Relaxed crystal structures

Fe3Ge (Pm-3m), relaxed in revTPSS:
{"group": "Pm-3m", "cell": {"a": 3.587}, "sites": [["Ge", "1a", 0, 0, 0], ["Fe", "3c", 0, 0.5, 0.5]]}

Fe3Rh (Fm-3m), relaxed in revTPSS:
{"group": "Fm-3m", "cell": {"a": 5.804}, "sites": [["Fe", "4a", 0, 0, 0], ["Fe", "8c", 0.25, 0.25, 0.25], ["Rh", "4b", 0.5, 0.5, 0.5]]}

Fe3Si (Pm-3n), relaxed in revTPSS:
{"group": "Pm-3n", "cell": {"a": 4.454}, "sites": [["Si", "2a", 0, 0, 0], ["Fe", "6c", 0.25, 0, 0.5]]}

Fe3Sn (P63/mmc), relaxed in OFR2:
{"group": "P6_3/mmc", "cell": {"a": 5.423, "c": 4.271}, "sites": [["Sn", "2c", "1/3", "2/3", 0.25], ["Fe", "6h", 0.8496, 0.6992, 0.25]]}

VFe3 (Fm-3m), relaxed in revTPSS:
{"group": "Fm-3m", "cell": {"a": 5.64}, "sites": [["Fe", "4a", 0, 0, 0], ["Fe", "8c", 0.25, 0.25, 0.25], ["V", "4b", 0.5, 0.5, 0.5]]}
